Relaxed point defects in CdGe2O5 (P-1)

Each is one defect in a periodic cell, named by the atoms that it adds and removes. Nearby atoms may have rearranged, and its site needn't be the most stable one. Unless it was free, the lattice is the bulk crystal's, which may come from another functional.

One O vacancy (Cd10Ge20O49, charge +2), relaxed in r2SCAN:
79
Lattice="8.2377 -5.5745 0.1643 -3.0066 -8.6566 -4.9642 3.8743 -1.573 -9.6518" pbc="T T T"
O 8.26 -14.492 -13.85
O 3.191 -9.868 -13.394
O 6.045 -13.49 -12.505
O 8.305 -12.229 -12.318
Ge 7.696 -14.048 -12.048
Ge 2.743 -8.65 -12.05
O 5.844 -10.388 -11.898
O 8.326 -9.351 -11.579
O 1.096 -9.006 -11.593
O 4.173 -12.56 -10.787
O 3.142 -7.302 -10.843
O 3.372 -9.8 -10.709
Ge 4.741 -10.909 -10.592
Ge 3.524 -5.581 -10.587
O 10.409 -10.055 -10.539
Cd 6.788 -5.666 -10.382
Cd 8.125 -11.153 -10.297
O 6.099 -8.243 -10.333
O 7.306 -13.533 -10.189
O 5.684 -11.002 -9.099
O 4.343 -5.692 -9.035
Cd 4.967 -13.565 -8.919
Ge 0.028 -8.162 -8.861
O 1.361 -9.314 -8.759
Cd 10.535 -8.421 -8.751
Cd 3.588 -8.223 -8.838
Ge 6.928 -8.341 -8.738
Ge 5.614 -2.906 -8.679
O 8.264 -9.487 -8.612
O 0.694 -6.542 -8.584
O 6.937 -4.049 -8.59
O 7.461 -6.673 -8.51
O 3.517 -10.101 -7.678
O 2.178 -4.666 -7.658
O 5.677 -8.756 -7.558
O -1.184 -8.567 -7.649
O 4.348 -3.333 -7.52
Ge 1.767 -10.521 -7.306
Ge 5.228 -10.601 -7.242
Ge 7.305 -5.277 -7.157
Ge 3.88 -5.197 -7.23
Ge 8.67 -10.681 -7.139
O 4.748 -12.438 -6.952
O 3.41 -7.037 -6.917
O 6.928 -11.148 -6.8
O 10.228 -7.219 -6.846
O 5.567 -5.696 -6.744
O 1.573 -9.115 -5.982
O 2.163 -11.731 -5.856
Ge 3.515 -12.862 -5.75
O 8.434 -9.296 -5.833
Ge 2.149 -7.466 -5.765
O 0.836 -6.286 -5.773
Cd -1.442 -7.401 -5.726
O 7.709 -6.499 -5.72
Ge 9.034 -7.65 -5.619
Cd 5.534 -7.61 -5.581
Cd 4.009 -2.304 -5.498
O 4.825 -10.14 -5.399
O 3.427 -4.716 -5.404
O 1.746 -2.198 -4.28
O 2.996 -7.571 -4.203
Cd 2.362 -10.119 -4.115
Cd 1.059 -4.648 -4.126
Ge 5.687 -10.24 -3.855
Ge 4.316 -4.906 -3.887
O -1.156 -5.789 -3.784
O 6.315 -8.604 -3.677
O 5.631 -6.057 -3.736
O 4.917 -3.274 -3.631
O 2.946 -5.374 -2.77
O 7.886 -6.776 -2.722
Ge 2.867 -7.204 -2.37
Ge 1.342 -1.718 -2.415
Ge 6.175 -7.25 -2.328
O 0.858 -3.576 -2.149
O 3.021 -2.299 -1.987
O 5.941 -5.868 -0.998
O 0.91 -1.203 -0.585

One O vacancy (Cd10Ge20O49, charge +1, atomic moments summing to 0.7 μB), loosely relaxed in r2SCAN:
79
Lattice="8.2377 -5.5745 0.1643 -3.0066 -8.6566 -4.9642 3.8743 -1.573 -9.6518" pbc="T T T"
O 8.266 -14.51 -13.861
O 3.226 -9.902 -13.433
O 6.077 -13.525 -12.504
O 8.303 -12.226 -12.323
Ge 2.879 -8.629 -12.07
Ge 7.747 -14.057 -12.044
O 5.887 -10.471 -11.869
O 1.183 -8.996 -11.664
O 8.239 -9.28 -11.589
O 4.189 -12.597 -10.777
O 3.042 -7.263 -10.789
O 3.377 -9.834 -10.688
Ge 4.748 -10.94 -10.585
Ge 3.486 -5.559 -10.574
O 10.364 -10.032 -10.538
Cd 6.767 -5.676 -10.38
Cd 8.099 -11.116 -10.324
O 6.047 -8.231 -10.291
O 7.334 -13.55 -10.201
O 5.681 -11.015 -9.082
O 4.353 -5.648 -9.043
Cd 4.965 -13.588 -8.91
Cd 3.613 -8.228 -8.859
Ge 0.027 -8.149 -8.857
O 1.36 -9.298 -8.753
Cd 10.544 -8.41 -8.75
Ge 6.922 -8.342 -8.729
Ge 5.63 -2.925 -8.695
O 8.265 -9.48 -8.598
O 0.67 -6.52 -8.604
O 6.954 -4.073 -8.59
O 7.484 -6.682 -8.507
O 3.516 -10.084 -7.665
O -1.198 -8.565 -7.655
O 2.185 -4.663 -7.666
O 5.689 -8.759 -7.527
O 4.373 -3.337 -7.519
Ge 1.759 -10.513 -7.307
Ge 0.436 -5.108 -7.302
Ge 5.225 -10.599 -7.232
Ge 7.328 -5.303 -7.158
Ge 3.891 -5.191 -7.233
O 4.738 -12.436 -6.952
O 3.405 -7.034 -6.947
O 6.926 -11.146 -6.792
O 10.276 -7.232 -6.818
O 5.581 -5.716 -6.76
O 1.568 -9.123 -5.982
O 2.156 -11.727 -5.859
Ge 3.506 -12.857 -5.75
O 8.466 -9.32 -5.808
Ge 2.161 -7.476 -5.776
O 0.839 -6.309 -5.806
Cd -1.442 -7.401 -5.716
O 7.723 -6.529 -5.724
Ge 9.057 -7.671 -5.61
Cd 5.497 -7.597 -5.565
Cd 4.062 -2.265 -5.523
O 4.804 -10.137 -5.397
O 3.447 -4.713 -5.414
O 1.743 -2.196 -4.262
O 3.033 -7.585 -4.232
Cd 2.369 -10.129 -4.108
Cd 1.032 -4.738 -4.078
Ge 5.68 -10.231 -3.86
Ge 4.32 -4.874 -3.884
O -1.164 -5.769 -3.828
O 6.273 -8.583 -3.667
O 5.64 -6.025 -3.741
O 4.936 -3.241 -3.651
O 2.977 -5.318 -2.755
O 7.854 -6.776 -2.701
Ge 2.73 -7.173 -2.398
Ge 1.32 -1.729 -2.419
Ge 6.118 -7.231 -2.323
O 0.822 -3.572 -2.144
O 3.011 -2.296 -1.987
O 5.916 -5.855 -0.989
O 0.894 -1.229 -0.587

One Cd vacancy (Cd9Ge20O50, charge -2), loosely relaxed in r2SCAN:
79
Lattice="8.2377 -5.5745 0.1643 -3.0066 -8.6566 -4.9642 3.8743 -1.573 -9.6518" pbc="T T T"
O 8.298 -14.489 -13.901
O 3.184 -9.965 -13.455
O 6.125 -13.534 -12.515
O 8.286 -12.218 -12.328
Ge 2.988 -8.615 -12.101
Ge 7.838 -14.11 -12.049
O 6.003 -10.521 -11.742
O 1.265 -9.005 -11.739
O 8.178 -9.196 -11.591
O 4.24 -12.611 -10.766
O 2.844 -7.192 -10.797
O 3.484 -9.735 -10.661
Ge 4.738 -10.932 -10.557
Ge 3.449 -5.559 -10.575
O 10.339 -10.002 -10.545
Cd 8.028 -11.067 -10.388
Cd 6.756 -5.666 -10.392
O 7.326 -13.667 -10.236
O 6.062 -8.193 -10.234
O 4.36 -5.686 -9.061
O 5.662 -11.031 -9.041
Ge 0.022 -8.196 -8.902
Cd 3.595 -8.217 -8.912
Cd 10.612 -8.444 -8.747
Ge 6.945 -8.32 -8.705
O 0.5 -6.494 -8.7
Ge 5.582 -2.959 -8.657
O 8.281 -9.459 -8.586
O 1.43 -9.18 -8.647
O 6.956 -4.066 -8.565
O 7.505 -6.659 -8.514
O -1.227 -8.565 -7.682
O 2.185 -4.784 -7.746
O 3.538 -10.049 -7.642
O 5.735 -8.746 -7.488
O 4.309 -3.395 -7.539
Ge 1.761 -10.506 -7.357
Ge 0.435 -5.143 -7.335
Ge 5.223 -10.583 -7.217
Ge 7.382 -5.312 -7.153
Ge 3.9 -5.194 -7.206
O 3.443 -7.077 -6.952
O 4.738 -12.429 -6.945
O 10.232 -7.229 -6.935
O 5.615 -5.715 -6.773
O 6.918 -11.109 -6.748
O 1.605 -9.155 -5.949
O 0.819 -6.397 -5.917
Ge 3.49 -12.839 -5.751
O 2.146 -11.712 -5.849
O 8.577 -9.344 -5.826
Ge 2.189 -7.5 -5.773
Cd -1.439 -7.412 -5.703
O 7.759 -6.571 -5.738
Ge 9.153 -7.675 -5.632
Cd 5.475 -7.563 -5.545
O 4.79 -10.116 -5.394
O 3.385 -4.921 -5.398
O 3.033 -7.633 -4.216
O 1.681 -2.205 -4.219
Cd 2.353 -10.11 -4.065
Cd 1.055 -4.75 -4.098
Ge 5.662 -10.235 -3.858
O -1.224 -5.779 -3.916
Cd 7.948 -4.952 -3.932
Ge 4.331 -4.785 -3.918
O 5.645 -5.987 -3.762
O 6.227 -8.571 -3.655
O 5.042 -3.237 -3.606
O 0.896 -6.586 -2.859
O 7.813 -6.764 -2.666
O 3.096 -5.263 -2.708
Ge 2.599 -7.102 -2.411
Ge 1.292 -1.736 -2.421
Ge 6.054 -7.191 -2.324
O 0.8 -3.568 -2.132
O 3.005 -2.269 -1.99
O 5.911 -5.84 -0.965
O 0.881 -1.275 -0.585

One Cd vacancy (Cd9Ge20O50, charge -1, atomic moments summing to 0.8 μB), relaxed in r2SCAN:
79
Lattice="8.2377 -5.5745 0.1643 -3.0066 -8.6566 -4.9642 3.8743 -1.573 -9.6518" pbc="T T T"
O 8.278 -14.481 -13.86
O 3.08 -9.954 -13.418
O 6.072 -13.491 -12.517
O 8.323 -12.254 -12.293
Ge 7.732 -14.072 -12.077
Ge 3.124 -8.584 -12.13
O 6.012 -10.518 -11.755
O 1.281 -8.967 -11.716
O 8.206 -9.218 -11.599
O 4.219 -12.601 -10.767
O 2.813 -7.23 -10.832
O 3.509 -9.715 -10.688
Ge 4.753 -10.934 -10.562
Ge 3.44 -5.581 -10.588
O 10.342 -10.019 -10.542
Cd 8.024 -11.054 -10.371
Cd 6.77 -5.67 -10.398
O 7.387 -13.672 -10.252
O 6.073 -8.206 -10.245
O 4.326 -5.733 -9.067
O 5.655 -11.045 -9.037
Ge 0.031 -8.19 -8.879
Cd 3.609 -8.221 -8.896
O 1.436 -9.189 -8.669
Cd 10.572 -8.463 -8.746
Ge 6.933 -8.315 -8.701
O 0.496 -6.489 -8.691
Ge 5.554 -2.979 -8.669
O 8.27 -9.454 -8.584
O 6.934 -4.062 -8.572
O 7.492 -6.653 -8.5
O -1.236 -8.571 -7.697
O 2.17 -4.776 -7.733
O 3.534 -10.053 -7.633
O 5.717 -8.746 -7.49
O 4.285 -3.401 -7.545
Ge 1.759 -10.512 -7.362
Ge 8.661 -10.708 -7.161
Ge 5.217 -10.586 -7.209
Ge 3.875 -5.2 -7.199
Ge 7.337 -5.301 -7.15
O 3.428 -7.074 -6.953
O 4.748 -12.435 -6.916
O 10.268 -7.207 -6.914
O 5.588 -5.718 -6.765
O 6.912 -11.099 -6.741
O 1.582 -9.141 -5.96
O 0.813 -6.387 -5.906
O 2.15 -11.709 -5.837
O 8.567 -9.322 -5.84
Ge 2.183 -7.492 -5.769
Ge 3.488 -12.841 -5.738
Cd -1.429 -7.412 -5.726
O 7.77 -6.544 -5.739
Ge 9.149 -7.662 -5.627
Cd 5.472 -7.576 -5.538
O 4.781 -10.135 -5.376
O 3.378 -4.913 -5.386
O 3.057 -7.631 -4.226
O 1.683 -2.222 -4.222
Cd 2.341 -10.088 -4.09
Cd 1.124 -4.712 -4.129
Ge 5.674 -10.25 -3.855
O -1.21 -5.799 -3.911
Cd 7.909 -4.945 -3.918
Ge 4.352 -4.788 -3.919
O 5.662 -5.994 -3.766
O 6.239 -8.589 -3.654
O 5.055 -3.239 -3.605
O 0.962 -6.574 -2.908
O 7.821 -6.777 -2.674
O 3.14 -5.273 -2.692
Ge 2.651 -7.102 -2.415
Ge 1.294 -1.747 -2.427
Ge 6.073 -7.203 -2.327
O 0.803 -3.589 -2.13
O 3.004 -2.272 -1.994
O 5.928 -5.847 -0.959
O 0.882 -1.258 -0.597

One Ge vacancy (Cd10Ge19O50, charge -4), loosely relaxed in r2SCAN:
79
Lattice="8.2377 -5.5745 0.1643 -3.0066 -8.6566 -4.9642 3.8743 -1.573 -9.6518" pbc="T T T"
O 8.251 -14.517 -13.833
O 3.203 -9.97 -13.495
O 6.115 -13.566 -12.436
O 8.32 -12.272 -12.198
Ge 3.051 -8.572 -12.087
Ge 7.846 -14.125 -11.994
O 5.981 -10.434 -11.899
O 1.298 -9.114 -11.738
O 8.194 -9.199 -11.612
O 4.016 -12.684 -10.852
O 2.75 -7.108 -10.836
O 3.666 -9.561 -10.736
Cd 2.356 -11.18 -10.583
Ge 3.39 -5.511 -10.599
O 10.39 -9.852 -10.491
Cd 6.708 -5.722 -10.379
Cd 7.387 -11.108 -10.344
O 7.329 -13.772 -10.184
O 6.113 -8.075 -10.244
O 4.357 -5.621 -9.122
Cd 4.901 -13.36 -8.98
Cd 3.713 -8.334 -8.994
O 5.639 -11.213 -8.936
Ge 0.046 -8.17 -8.865
O 1.406 -9.26 -8.672
Cd 10.531 -8.4 -8.739
Ge 6.937 -8.3 -8.694
O 0.462 -6.458 -8.734
Ge 5.628 -2.963 -8.736
O 8.25 -9.467 -8.589
O 6.918 -4.154 -8.647
O 7.58 -6.681 -8.451
O 2.193 -4.74 -7.76
O 3.496 -10.099 -7.572
O -1.158 -8.553 -7.617
O 5.684 -8.769 -7.531
O 4.406 -3.415 -7.527
Ge 5.245 -10.647 -7.279
Ge 1.729 -10.493 -7.262
Ge 3.895 -5.263 -7.29
Ge 8.668 -10.707 -7.189
O 3.315 -7.093 -7.124
Ge 7.327 -5.319 -7.087
O 10.275 -7.263 -6.87
O 5.548 -5.931 -6.892
O 4.759 -12.451 -6.807
O 6.94 -11.034 -6.637
O 1.566 -9.128 -5.907
O 0.834 -6.373 -5.94
O 2.113 -11.69 -5.793
O 8.617 -9.326 -5.835
Ge 2.195 -7.483 -5.813
Ge 3.458 -12.813 -5.686
Cd -1.461 -7.374 -5.683
O 7.715 -6.622 -5.7
Ge 9.139 -7.649 -5.597
Cd 5.473 -7.667 -5.514
O 3.482 -4.794 -5.47
O 4.787 -10.064 -5.34
O 3.165 -7.418 -4.347
O 1.685 -2.223 -4.192
Cd 1.016 -4.693 -4.108
Cd 2.195 -10.11 -3.948
O -1.28 -5.806 -3.909
Ge 4.297 -4.899 -3.911
Ge 5.616 -10.235 -3.783
O 5.659 -6.006 -3.785
O 6.296 -8.606 -3.579
O 4.924 -3.274 -3.575
O 0.915 -6.496 -2.946
O 7.81 -6.648 -2.701
O 3.075 -5.26 -2.707
Ge 2.572 -7.151 -2.435
Ge 1.257 -1.691 -2.422
Ge 6.058 -7.17 -2.306
O 0.751 -3.52 -2.151
O 2.969 -2.261 -1.935
O 5.834 -5.78 -0.971
O 0.831 -1.239 -0.592

One Ge vacancy (Cd10Ge19O50, charge -3, atomic moments summing to 0.9 μB), loosely relaxed in r2SCAN:
79
Lattice="8.2377 -5.5745 0.1643 -3.0066 -8.6566 -4.9642 3.8743 -1.573 -9.6518" pbc="T T T"
O 8.249 -14.519 -13.835
O 3.209 -9.964 -13.51
O 6.111 -13.541 -12.432
O 8.288 -12.248 -12.211
Ge 3.052 -8.549 -12.153
Ge 7.853 -14.119 -12
O 5.857 -10.374 -11.814
O 1.333 -9.112 -11.737
O 8.142 -9.246 -11.593
O 4.037 -12.658 -10.846
O 3.753 -9.595 -10.818
O 2.804 -7.158 -10.823
Cd 2.345 -11.185 -10.594
Ge 3.396 -5.527 -10.598
O 10.365 -9.898 -10.499
Cd 6.71 -5.687 -10.366
Cd 7.408 -11.121 -10.28
O 7.363 -13.754 -10.197
O 6.1 -8.067 -10.23
O 4.348 -5.636 -9.11
Cd 4.902 -13.378 -8.986
Cd 3.741 -8.328 -8.987
O 5.659 -11.203 -8.946
Ge 0.062 -8.178 -8.865
O 1.435 -9.263 -8.697
Cd 10.538 -8.414 -8.739
Ge 6.948 -8.291 -8.685
O 0.491 -6.472 -8.713
Ge 5.614 -2.959 -8.738
O 8.256 -9.463 -8.588
O 6.922 -4.129 -8.639
O 7.566 -6.661 -8.444
O 2.194 -4.742 -7.747
O 3.509 -10.11 -7.62
O -1.168 -8.56 -7.641
O 5.689 -8.764 -7.536
O 4.4 -3.413 -7.521
Ge 5.256 -10.651 -7.29
Ge 1.741 -10.493 -7.271
Ge 3.891 -5.268 -7.275
Ge 8.667 -10.71 -7.18
O 3.34 -7.107 -7.079
Ge 7.324 -5.301 -7.076
O 10.29 -7.25 -6.871
O 5.548 -5.9 -6.869
O 4.752 -12.455 -6.824
O 6.943 -11.042 -6.633
O 1.59 -9.142 -5.907
O 0.838 -6.371 -5.924
O 2.118 -11.703 -5.813
O 8.606 -9.313 -5.85
Ge 2.193 -7.485 -5.788
Ge 3.459 -12.835 -5.695
Cd -1.464 -7.378 -5.707
O 7.726 -6.602 -5.698
Ge 9.139 -7.641 -5.605
Cd 5.482 -7.655 -5.531
O 3.454 -4.833 -5.451
O 4.771 -10.071 -5.364
O 3.106 -7.492 -4.275
O 1.684 -2.225 -4.201
Cd 1.024 -4.662 -4.127
Cd 2.183 -10.114 -3.95
O -1.293 -5.79 -3.926
Ge 4.305 -4.893 -3.912
Ge 5.591 -10.23 -3.807
O 5.634 -6.032 -3.768
O 6.261 -8.604 -3.588
O 4.924 -3.266 -3.6
O 0.915 -6.462 -2.953
O 7.796 -6.669 -2.697
O 3.092 -5.239 -2.686
Ge 2.569 -7.068 -2.407
Ge 1.252 -1.696 -2.43
Ge 6.043 -7.199 -2.301
O 0.761 -3.527 -2.143
O 2.975 -2.249 -1.951
O 5.827 -5.808 -0.972
O 0.823 -1.247 -0.594

One interstitial O atom (Cd10Ge20O51, charge -2), loosely relaxed in r2SCAN:
81
Lattice="8.2377 -5.5745 0.1643 -3.0066 -8.6566 -4.9642 3.8743 -1.573 -9.6518" pbc="T T T"
O 8.137 -14.688 -13.823
O 3.427 -10.12 -13.328
O 6.133 -13.495 -12.466
O 8.407 -12.286 -12.318
Ge 2.993 -8.683 -12.148
Ge 7.838 -14.104 -12.043
Ge 6.442 -8.651 -12
O 1.245 -9.206 -11.751
O 6.036 -10.526 -11.746
O 8.112 -9.032 -11.391
Ge 3.368 -5.676 -10.891
O 4.168 -12.625 -10.81
O 2.752 -7.358 -10.798
O 3.429 -9.853 -10.653
Ge 4.77 -10.975 -10.584
O 10.336 -9.985 -10.538
Cd 8.109 -11.05 -10.42
Cd 6.867 -5.664 -10.384
O 7.404 -13.633 -10.231
O 5.956 -8.196 -10.171
O 4.047 -5.818 -9.124
O 5.64 -11.084 -9.046
Cd 3.677 -8.17 -8.925
Ge 0.071 -8.12 -8.882
Cd 10.555 -8.431 -8.771
O 1.43 -9.213 -8.702
Ge 6.954 -8.343 -8.715
O 0.648 -6.469 -8.668
O 6.956 -4.183 -8.65
Ge 5.674 -2.985 -8.73
O 8.283 -9.486 -8.59
O 7.619 -6.72 -8.496
O -1.238 -8.569 -7.766
O 3.57 -10.016 -7.617
O 2.158 -4.625 -7.562
O 4.365 -3.43 -7.626
O 5.77 -8.777 -7.47
Ge 3.873 -5.256 -7.351
Ge 1.817 -10.438 -7.281
Ge 5.258 -10.604 -7.171
Ge 7.386 -5.32 -7.188
Ge 8.662 -10.689 -7.142
O 4.736 -12.441 -6.95
O 3.416 -7.053 -6.88
O 5.605 -5.773 -6.914
O 6.95 -11.208 -6.85
O 10.271 -7.284 -6.774
O 2.199 -11.698 -5.853
O 1.697 -9.126 -5.87
O 0.824 -6.334 -5.851
O 8.394 -9.331 -5.799
Cd -1.387 -7.504 -5.764
Ge 3.521 -12.855 -5.742
Ge 2.171 -7.443 -5.685
O 7.746 -6.53 -5.714
Ge 9.054 -7.712 -5.579
Cd 5.456 -7.536 -5.611
Cd 4.117 -2.315 -5.567
O 3.55 -4.705 -5.428
O 4.93 -10.238 -5.334
O 3.028 -7.481 -4.151
O 1.744 -2.309 -4.226
Cd 2.653 -10.088 -4.055
O -1.52 -6.262 -4.037
Cd 1.126 -4.705 -4.039
Cd 7.978 -4.962 -3.92
Ge 4.368 -4.816 -3.862
Ge 5.917 -10.209 -3.768
O 5.58 -8.397 -3.697
O 5.754 -5.866 -3.713
O 4.945 -3.155 -3.654
O -0.783 -4.135 -3.103
O 7.843 -6.922 -2.759
O 0.877 -6.55 -2.8
O 3.095 -5.223 -2.696
Ge 1.334 -1.758 -2.393
Ge 6.026 -7.216 -2.337
O 3.084 -2.134 -1.962
O 1.103 -3.496 -1.765
O 5.976 -5.841 -1.031
O 0.948 -1.082 -0.609

One interstitial O atom (Cd10Ge20O51, charge -1, atomic moments summing to 0.9 μB), loosely relaxed in r2SCAN:
81
Lattice="8.2377 -5.5745 0.1643 -3.0066 -8.6566 -4.9642 3.8743 -1.573 -9.6518" pbc="T T T"
O 8.2 -14.625 -13.832
O 3.393 -10.089 -13.358
O 6.128 -13.52 -12.475
O 8.363 -12.27 -12.312
Ge 3.014 -8.688 -12.125
Ge 7.833 -14.101 -12.041
Ge 6.453 -8.652 -12.008
O 6.021 -10.516 -11.752
O 1.258 -9.171 -11.751
O 8.134 -9.065 -11.428
O 4.181 -12.624 -10.801
O 2.786 -7.329 -10.803
Ge 3.398 -5.658 -10.796
O 3.436 -9.847 -10.651
Ge 4.776 -10.975 -10.573
O 10.347 -10.002 -10.554
Cd 8.09 -11.052 -10.398
Cd 6.842 -5.667 -10.378
O 7.4 -13.633 -10.231
O 5.975 -8.206 -10.183
O 4.11 -5.792 -9.097
O 5.663 -11.084 -9.046
Cd 3.679 -8.177 -8.909
Ge 0.063 -8.123 -8.878
Cd 10.564 -8.436 -8.756
O 1.423 -9.218 -8.71
Ge 6.953 -8.345 -8.711
O 0.637 -6.472 -8.66
Ge 5.664 -2.982 -8.722
O 8.285 -9.486 -8.585
O 6.966 -4.159 -8.636
O 7.589 -6.713 -8.495
O -1.243 -8.571 -7.756
O 3.565 -10.03 -7.638
O 2.164 -4.64 -7.577
O 4.365 -3.416 -7.604
O 5.761 -8.781 -7.474
Ge 1.811 -10.447 -7.291
Ge 3.876 -5.244 -7.313
Ge 5.252 -10.613 -7.196
Ge 7.382 -5.323 -7.177
Ge 8.662 -10.694 -7.135
O 4.735 -12.448 -6.957
O 3.424 -7.053 -6.885
O 5.605 -5.754 -6.885
O 6.942 -11.195 -6.813
O 10.284 -7.276 -6.788
O 2.185 -11.711 -5.863
O 1.672 -9.124 -5.896
O 8.422 -9.333 -5.794
Cd -1.388 -7.501 -5.752
O 0.831 -6.338 -5.847
Ge 3.527 -12.842 -5.733
Ge 2.178 -7.452 -5.693
O 7.745 -6.537 -5.714
Ge 9.066 -7.705 -5.591
Cd 5.459 -7.533 -5.619
Cd 4.119 -2.292 -5.562
O 4.861 -10.231 -5.362
O 3.534 -4.715 -5.413
O 3.043 -7.511 -4.157
O 1.751 -2.298 -4.235
Cd 1.178 -4.699 -4.069
Cd 2.503 -10.109 -4.05
O -1.46 -6.189 -4.014
Cd 7.985 -4.975 -3.921
Ge 4.377 -4.814 -3.857
Ge 5.79 -10.236 -3.818
O 5.705 -8.405 -3.701
O 5.76 -5.87 -3.695
O 4.946 -3.154 -3.666
O -0.858 -4.19 -3.164
O 7.846 -6.957 -2.763
O 0.882 -6.528 -2.81
O 3.111 -5.236 -2.689
Ge 1.342 -1.756 -2.398
Ge 6.033 -7.187 -2.312
O 3.076 -2.164 -1.966
O 1.071 -3.532 -1.843
O 5.992 -5.845 -0.989
O 0.942 -1.112 -0.609

One interstitial Cd atom (Cd11Ge20O50, charge +2), loosely relaxed in r2SCAN:
81
Lattice="8.2377 -5.5745 0.1643 -3.0066 -8.6566 -4.9642 3.8743 -1.573 -9.6518" pbc="T T T"
O 8.404 -14.14 -13.883
O 3.161 -9.932 -13.502
O 6.116 -13.637 -12.506
O 8.204 -12.261 -12.132
Ge 3.057 -8.575 -12.126
Ge 7.827 -14.088 -12.005
Ge 6.48 -8.695 -12.007
O 6.036 -10.533 -11.782
O 1.309 -9.001 -11.735
O 8.168 -9.054 -11.387
O 4.279 -12.668 -10.733
O 3.471 -9.879 -10.748
O 2.917 -7.273 -10.737
Ge 4.823 -10.995 -10.561
O 10.359 -10.099 -10.559
Ge 3.502 -5.628 -10.551
Cd 1.328 -10.881 -10.547
Cd 6.795 -5.71 -10.353
Cd 8.068 -11.005 -10.332
O 7.289 -13.934 -10.182
O 5.998 -8.24 -10.205
O 5.758 -11.038 -9.055
O 4.436 -5.684 -9.052
Cd 3.705 -8.276 -8.916
Ge 0.004 -8.223 -8.855
Cd 10.606 -8.577 -8.753
O 1.386 -9.29 -8.7
Ge 6.952 -8.354 -8.704
O 0.465 -6.534 -8.688
Ge 5.626 -2.955 -8.703
O 8.325 -9.462 -8.536
O 7.518 -6.701 -8.505
O 6.968 -4.083 -8.536
O 3.548 -10.118 -7.729
O -1.251 -8.62 -7.652
O 2.24 -4.856 -7.731
O 5.728 -8.774 -7.499
O 4.39 -3.416 -7.519
Ge 5.252 -10.601 -7.257
Ge 1.804 -10.537 -7.303
Ge 0.462 -5.173 -7.343
Ge 3.963 -5.27 -7.243
Ge 7.378 -5.379 -7.131
O 4.809 -12.448 -6.971
O 10.448 -7.275 -6.968
O 3.465 -7.116 -6.945
O 6.951 -11.025 -6.657
O 5.641 -5.78 -6.721
O 2.176 -11.786 -5.894
O 1.628 -9.201 -5.937
O 0.857 -6.436 -5.935
O 8.79 -9.328 -5.831
Ge 2.219 -7.563 -5.774
Ge 3.593 -12.807 -5.734
Ge 9.311 -7.585 -5.683
Cd -1.367 -7.384 -5.732
O 7.799 -6.675 -5.738
Cd 5.35 -7.648 -5.555
O 4.681 -10.102 -5.46
O 3.575 -4.779 -5.401
Cd 1.615 -4.998 -4.282
O 3.064 -7.498 -4.21
O 1.791 -2.286 -4.234
Cd 2.21 -10.192 -4.03
Ge 5.356 -10.48 -3.885
Cd 7.775 -9.026 -3.913
Cd 7.988 -5.039 -3.906
Ge 4.46 -4.873 -3.852
O -1.275 -5.659 -3.844
O 5.779 -6.01 -3.678
O 4.986 -3.215 -3.684
O 5.742 -8.656 -3.573
O 0.927 -6.567 -2.88
O 7.833 -7.041 -2.781
O 3.193 -5.281 -2.665
Ge 1.366 -1.785 -2.357
Ge 6.025 -7.209 -2.222
O 0.834 -3.651 -2.156
O 3.047 -2.308 -1.938
O 6.167 -5.855 -0.889
O 0.86 -1.334 -0.588

One interstitial Ge atom (Cd10Ge21O50, charge +4), loosely relaxed in r2SCAN:
81
Lattice="8.2377 -5.5745 0.1643 -3.0066 -8.6566 -4.9642 3.8743 -1.573 -9.6518" pbc="T T T"
O 8.289 -14.489 -13.808
O 2.926 -9.891 -13.457
Ge 1.173 -10.253 -13.218
O 6.076 -13.464 -12.457
O 8.334 -12.215 -12.283
Ge 6.499 -8.713 -12.054
Ge 3.15 -8.53 -12.128
Ge 7.703 -13.922 -11.92
O 6.023 -10.531 -11.759
O 1.24 -9.071 -11.786
O 8.182 -9.163 -11.571
O 4.118 -12.595 -10.735
O 3.438 -9.807 -10.719
O 2.952 -7.247 -10.736
Ge 3.424 -5.551 -10.747
Ge 4.78 -10.965 -10.572
O 10.274 -10.051 -10.643
Cd 8.002 -11.07 -10.355
Cd 7.193 -5.846 -10.432
Cd 1.369 -10.922 -10.339
O 6.01 -8.193 -10.221
O 7.388 -13.614 -10.144
O 4.169 -2.531 -9.839
O 4.439 -5.26 -9.255
Ge 5.471 -3.703 -9.288
O 5.738 -11.06 -9.074
Cd 5.007 -13.57 -8.92
Cd 10.068 -8.502 -8.947
Cd 3.752 -8.232 -8.918
Ge 0.073 -8.148 -8.793
O 1.398 -9.314 -8.67
Ge 6.89 -8.335 -8.688
O 8.173 -9.555 -8.612
O 0.685 -6.509 -8.638
O 7.017 -4.104 -8.563
O 7.612 -6.741 -8.434
O 3.653 -10.144 -7.807
O -1.2 -8.648 -7.67
O 2.236 -4.599 -7.723
O 5.713 -8.768 -7.455
O 4.558 -3.28 -7.494
Ge 0.491 -5.134 -7.337
Ge 5.33 -10.628 -7.22
Ge 2.012 -10.424 -7.249
Ge 3.884 -5.113 -7.162
O 3.422 -6.97 -7.071
Ge 7.341 -5.285 -7.134
O 4.826 -12.451 -6.961
O 10.378 -7.205 -6.936
O 5.576 -5.737 -6.889
O 7.004 -11.148 -6.762
O 1.606 -9.116 -6.018
O 8.552 -9.309 -5.883
O 0.936 -6.337 -5.906
Ge 3.598 -12.822 -5.784
O 2.253 -11.633 -5.811
Ge 2.281 -7.47 -5.806
Cd -1.146 -7.414 -5.797
Ge 9.155 -7.677 -5.711
O 7.819 -6.518 -5.725
Cd 5.536 -7.545 -5.587
O 4.775 -10.246 -5.416
O 3.509 -4.636 -5.389
O 3.14 -7.598 -4.274
O 1.849 -2.181 -4.34
Cd 1.05 -4.81 -4.194
Cd 2.294 -10.048 -4.045
Ge 5.659 -10.225 -3.887
O -1.208 -5.735 -3.85
O 5.696 -5.955 -3.806
Ge 4.318 -4.89 -3.834
O 6.189 -8.546 -3.732
O 4.636 -3.195 -3.389
O 0.969 -6.693 -2.978
O 3.033 -5.298 -2.705
Ge 1.189 -1.814 -2.677
O 7.789 -6.71 -2.647
Ge 6.031 -7.22 -2.407
O 0.596 -3.583 -2.446
O 2.374 -2.171 -1.318
O 5.8 -5.708 -1.082
